Relaxed structures: Ag2B2S3Se

In Ag2B2S3Se, one S atom in 12 (site 2 of 2) was replaced by As or Te. All runs used one cell of 32 atoms, in which the atoms and the lattice relaxed.

Ag2B2S3Se (C2), relaxed in r2SCAN (VASP):
{"group": "C2", "cell": {"a": 10.053, "b": 5.469, "c": 5.695, "beta": 121.09}, "sites": [["Ag", "4c", 0.1386, 0.0162, 0.9013], ["B", "4c", 0.1291, 0.477, 0.3898], ["S", "2b", 0, 0.3094, 0.5], ["S", "4c", 0.2394, 0.7388, 0.6459], ["Se", "2a", 0, 0.6483, 0]]}

Ag2B2S3Se (C2), relaxed in PBEsol (VASP):
{"group": "C2", "cell": {"a": 10.093, "b": 5.361, "c": 5.602, "beta": 120.67}, "sites": [["Ag", "4c", 0.141, 0.0152, 0.8997], ["B", "4c", 0.1284, 0.4771, 0.3892], ["S", "2b", 0, 0.3052, 0.5], ["S", "4c", 0.2409, 0.7386, 0.6509], ["Se", "2a", 0, 0.6545, 0]]}

As substituting for S (site 2 of 2) in Ag2B2S3Se (C2), 1 in 12, spin-polarized, relaxed in r2SCAN (VASP):
32
Lattice="-2.6642 5.4666 5.0225 -2.5418 -5.4836 5.1038 10.1306 -0.1112 -0.6922" pbc="T T T"
Ag 8.526 -0.058 -0.085
S 6.787 -1.516 1.281
B 5.365 -0.209 1.538
As 1.648 1.245 1.556
S 8.743 1.638 1.817
S 3.791 -1.149 2.164
B 7.25 -2.94 2.512
B 7.159 2.519 2.49
S 5.762 1.225 2.776
B 2.23 -0.244 2.885
S 0.803 -1.514 3.205
Ag 4.083 2.835 4.04
Ag 4.239 -2.635 4.132
Se 7.537 -1.968 4.381
Ag -0.893 0.117 4.377
Se 2.652 -4.722 4.75
Se 2.541 0.728 4.731
Ag 5.817 -0.059 4.953
Se -2.599 3.557 5.07
Ag 0.8 2.642 5.264
Ag 0.809 -2.89 5.35
S 4.156 -1.525 6.39
B 2.749 -0.205 6.623
S -0.942 1.255 6.668
S 6.156 1.605 6.839
B -2.368 -2.801 6.966
B -2.34 2.589 6.958
S 1.119 -1.102 7.195
B -0.445 -0.162 7.903
S 3.198 1.209 7.855
S -1.851 -1.442 8.238
Ag -3.536 0.096 9.446

As substituting for S (site 2 of 2) in Ag2B2S3Se (C2), 1 in 12, spin-polarized, relaxed in PBEsol (VASP):
32
Lattice="-2.6393 5.3588 4.9282 -2.5069 -5.3857 5.025 10.1626 -0.1164 -0.604" pbc="T T T"
Ag 8.524 -0.094 -0.007
S 6.813 -1.495 1.303
As 1.654 1.21 1.544
B 5.385 -0.206 1.56
S 8.78 1.577 1.85
S 3.817 -1.158 2.156
B 7.305 -2.896 2.543
B 7.202 2.46 2.517
S 5.797 1.194 2.82
B 2.266 -0.253 2.872
S 0.83 -1.492 3.207
Ag 4.155 2.791 4
Ag 4.318 -2.584 4.099
Ag -0.828 0.129 4.296
Se 2.709 -4.609 4.716
Se 2.601 0.737 4.691
Ag 5.853 -0.112 4.938
Se -2.534 -1.795 4.987
Se -2.549 3.523 4.976
Ag 0.821 2.558 5.199
Ag 0.836 -2.856 5.289
S 4.211 -1.513 6.325
B 2.802 -0.209 6.561
S -0.9 1.221 6.555
S 6.225 1.543 6.774
B -2.301 2.538 6.842
B -2.33 -2.752 6.858
S 1.172 -1.113 7.103
B -0.385 -0.171 7.799
S 3.274 1.169 7.814
S -1.796 -1.43 8.149
Ag -3.444 0.106 9.268

Te substituting for S (site 2 of 2) in Ag2B2S3Se (C2), 1 in 12, relaxed in r2SCAN (VASP):
32
Lattice="-2.6503 5.5659 5.0135 -2.5242 -5.5969 5.1108 10.0993 -0.1148 -0.6755" pbc="T T T"
Ag 8.531 -0.045 -0.073
S 6.784 -1.561 1.296
Te 1.775 1.334 1.466
B 5.359 -0.261 1.561
S 8.71 1.7 1.815
S 3.799 -1.247 2.176
B 7.22 -2.982 2.541
B 7.106 2.527 2.519
S 5.723 1.202 2.775
B 2.26 -0.351 2.904
S 0.767 -1.533 3.179
Ag 4.025 2.876 4.039
Ag 4.186 -2.699 4.204
Se 7.479 -1.947 4.397
Ag -0.893 0.163 4.376
Se 7.424 3.423 4.404
Se 2.573 0.679 4.746
Se 2.674 -4.882 4.785
Ag 5.755 -0.009 4.999
Ag 0.845 2.629 5.227
Ag 1.178 -2.784 5.266
S 4.145 -1.566 6.457
B 2.754 -0.195 6.679
S -0.928 1.273 6.695
S 6.132 1.638 6.9
B -2.407 -2.755 6.952
B -2.343 2.6 6.961
S 1.143 -1.091 7.242
B -0.434 -0.165 7.921
S 3.193 1.253 7.883
S -1.844 -1.462 8.261
Ag -3.678 -0.077 9.295

Te substituting for S (site 2 of 2) in Ag2B2S3Se (C2), 1 in 12, relaxed in PBEsol (VASP):
32
Lattice="-2.6003 5.4632 4.9194 -2.4724 -5.5073 5.0322 10.0884 -0.1127 -0.5678" pbc="T T T"
Ag 8.532 -0.048 -0.004
S 6.812 -1.527 1.342
Te 1.814 1.327 1.469
B 5.362 -0.263 1.596
S 8.721 1.632 1.868
S 3.813 -1.267 2.172
B 7.244 -2.938 2.589
B 7.122 2.468 2.553
S 5.711 1.189 2.811
B 2.286 -0.361 2.889
S 0.773 -1.503 3.168
Ag 4.047 2.837 4.041
Ag 4.22 -2.617 4.204
Ag -0.833 0.184 4.317
Se 7.544 -1.897 4.419
Se 7.469 3.366 4.42
Se 2.631 0.669 4.715
Se 2.744 -4.796 4.755
Ag 5.793 -0.034 4.97
Ag 0.904 2.564 5.148
Ag 1.257 -2.744 5.195
S 4.228 -1.537 6.423
B 2.816 -0.202 6.638
S -0.845 1.244 6.593
B -2.345 -2.715 6.854
S 6.188 1.561 6.862
B -2.279 2.538 6.853
S 1.216 -1.122 7.163
B -0.358 -0.185 7.817
S 3.247 1.233 7.847
S -1.785 -1.444 8.174
Ag -3.598 -0.068 9.162
